AuIn3Sb2Te2 (P-4m2)

This crystal was modelled from AgIn3Sb2Te2 (P-4m2; itself a constructed crystal) by replacing Ag by Au.

Method
PBEsol: plane-wave DFT (VASP), gave the structure
PET-MAD-S 1.6: machine-learned potential, relaxed for itself
r2SCAN: meta-GGA DFT (VASP), relaxed for itself
SCAN+rVV10: meta-GGA DFT (VASP), relaxed for itself

Computing times, on virtual CPUs of a shared Intel Xeon server
Method | k-points | One run
PBEsol (VASP) | 6×6×2 | 2.2 min on 1 CPU
r2SCAN (VASP) | 6×6×2 | 3.3 min on 2 CPUs
SCAN+rVV10 (VASP) | 6×6×2 | 3.4 min on 4 CPUs
B3LYP (VASP) | 3×3×1 | 6.4 min on 1 CPU
HSE06 (VASP) | 3×3×1 | 3.3 min on 1 CPU
PET-MAD-S 1.6 | n/a | under 1 s on 1 CPU
One run is the wall time to compute the 8-atom cell from scratch, at fixed geometry with those k-points, plus any analysis of its bands, orbitals and charges, which differs between methods.

SCAN+rVV10 is the meta-GGA SCAN with nonlocal correlation for dispersion forces. A review of the runs doubts the band gap from HSE06 (VASP), as the run may have ended in a false, metastable or unconverged electronic or spin state.

Structure
The crystal is tetragonal (P-4m2). Its primitive cell in extended XYZ format, in Å:
8
Lattice="4.584 0 0 0 4.584 0 0 0 12.8202" pbc="T T T"
Au 0 0 0
In 0 0 6.41
In 2.292 2.292 3.141
In 2.292 2.292 9.679
Sb 0 2.292 4.77
Sb 2.292 0 8.051
Te 0 2.292 11.372
Te 2.292 0 1.448

Properties
Property | PBEsol | PET-MAD-S 1.6 | r2SCAN | SCAN+rVV10
Formation energy (eV/atom) | −0.117 | −0.260 | −0.266 | −0.195
Volume per atom (Å³) | 33.67 | 34.11 | 34.33 | 33.25
Bulk modulus (GPa) | 46 | n/a | 45 | n/a
Shear modulus (GPa) | 17 | n/a | 19 | n/a
Debye temperature from elasticity (K) | 169 | n/a | 176 | n/a
Highest TO phonon at Γ (cm⁻¹) | 177 | 177 | 179 | n/a

It has no band gap in PBEsol. The hybrid B3LYP in the program VASP disagrees on the band gap, giving 0.48 eV.

Stability
At 0 K, PBEsol finds no imaginary vibration at the zone centre, though PET-MAD-S 1.6 finds a vibration that is very soft or unstable.